Relaxed structures: ZrNbO4F

In ZrNbO4F, one Zr atom in 4 was replaced by La or Ta. All runs used one cell of 28 atoms, in which the atoms and the lattice relaxed.

La substituting for Zr in ZrNbO4F (P2221), 1 in 4, spin-polarized, relaxed in r2SCAN:
28
Lattice="4.216 6.2772 0.0161 4.216 -6.2772 0.0161 -4.2443 0 -7.3894" pbc="T T T"
O -0.042 -1.878 -7.263
O -2.195 0.02 -7.342
O -0.149 4.315 -7.009
F 1.93 2.57 -5.686
La -0.021 -3.366 -5.53
O 4.195 0.487 -5.514
O -0.021 0.598 -5.53
Zr -0.021 2.882 -5.53
F 2.244 -3.707 -5.358
O 4.322 -1.962 -4.035
O -0.001 -1.878 -3.797
O -2.02 0.025 -3.653
Nb 0.373 0.049 -3.658
O 2.153 0.02 -3.718
Nb 4.625 0.045 -3.663
O 0.061 1.947 -3.285
O 4.303 1.881 -3.13
Zr 4.204 -2.776 -1.88
O 4.122 -0.617 -1.9
F 2.101 -2.749 -1.835
O 0.08 -0.617 -1.77
F 2.101 3.545 -1.835
Zr 4.213 3.501 -1.775
O 4.115 -4.396 -0.524
O 4.141 1.947 -0.385
Nb 3.829 0.049 -0.013
O 6.222 0.025 -0.017
Nb 8.009 0.045 0.024

La substituting for Zr in ZrNbO4F (P2221), 1 in 4, spin-polarized, relaxed in PBEsol:
28
Lattice="4.1887 6.2543 0.0173 4.1887 -6.2543 0.0173 -4.2189 0 -7.3682" pbc="T T T"
O -2.202 0.021 -7.316
O -0.045 -1.878 -7.24
O -0.147 4.296 -6.989
F 1.92 2.543 -5.664
La -0.023 -3.353 -5.513
O 4.166 0.492 -5.496
O -0.023 0.597 -5.513
Zr -0.023 2.872 -5.513
F 2.223 -3.711 -5.345
O 4.29 -1.958 -4.02
O 0 -1.878 -3.786
O 2.156 0.021 -3.71
Nb 4.59 0.048 -3.65
O -1.996 0.024 -3.645
Nb 0.37 0.048 -3.648
O 0.06 1.937 -3.266
O 4.272 1.878 -3.119
Zr 4.177 -2.762 -1.87
O 4.086 -0.61 -1.89
F 2.087 -2.737 -1.829
O 0.087 -0.61 -1.768
F 2.087 3.543 -1.829
Zr 4.185 3.493 -1.771
O 4.09 -4.376 -0.522
O 4.113 1.937 -0.393
Nb 3.803 0.048 -0.01
O 6.17 0.024 -0.013
Nb 7.961 0.048 0.027

Ta substituting for Zr in ZrNbO4F (P2221), 1 in 4, relaxed in r2SCAN:
28
Lattice="4.112 6.1995 -0.0015 4.112 -6.1995 -0.0015 -4.1093 0 -7.2406" pbc="T T T"
Nb -0.372 -0.004 -7.236
O 1.985 0.002 -7.231
O -0.054 4.285 -6.824
O -0.082 -1.948 -6.746
F 2.008 -3.479 -5.452
Ta 0.002 -3.385 -5.432
O 0.002 0.686 -5.432
O 4.114 0.772 -5.433
F 2.108 2.721 -5.412
Zr 0.002 2.813 -5.432
O 0.086 -1.948 -4.117
O 4.17 -1.914 -4.041
O -1.981 0.002 -3.632
Nb 0.376 -0.004 -3.628
O 2.147 -0.01 -3.62
Nb 4.475 -0.014 -3.621
O 4.139 1.962 -3.292
O 0.066 1.918 -3.208
Zr 4.116 -2.841 -1.802
F 2.057 -2.721 -1.811
O -0.018 -0.703 -1.829
O 4.132 -0.703 -1.793
Zr 4.11 3.359 -1.822
F 2.057 3.497 -1.811
O 4.047 1.918 -0.415
O 4.086 -4.238 -0.332
O 1.967 -0.01 -0.003
Nb 7.863 -0.014 -0.004

Ta substituting for Zr in ZrNbO4F (P2221), 1 in 4, relaxed in PBEsol:
28
Lattice="4.0911 6.1794 -0.0022 4.0911 -6.1794 -0.0022 -4.0873 0 -7.222" pbc="T T T"
Nb -0.361 -0.003 -7.218
O 1.966 0.004 -7.221
O -0.058 4.269 -6.804
O -0.082 -1.933 -6.724
F 2.001 -3.469 -5.439
Ta 0.003 -3.389 -5.418
O 0.003 0.686 -5.418
O 4.094 0.75 -5.42
F 2.096 2.711 -5.399
Zr 0.003 2.795 -5.418
O 0.088 -1.933 -4.112
O 4.154 -1.911 -4.034
O -1.96 0.004 -3.615
Nb 0.367 -0.003 -3.618
O 2.146 -0.006 -3.606
Nb 4.445 -0.019 -3.612
O 4.122 1.968 -3.31
O 0.065 1.915 -3.193
Zr 4.095 -2.823 -1.79
F 2.047 -2.718 -1.807
O -0.017 -0.704 -1.824
O 4.11 -0.704 -1.791
Zr 4.09 3.356 -1.827
F 2.047 3.479 -1.807
O 4.028 1.915 -0.421
O 4.062 -4.211 -0.307
O 1.947 -0.006 -0.008
Nb 7.83 -0.019 -0.007
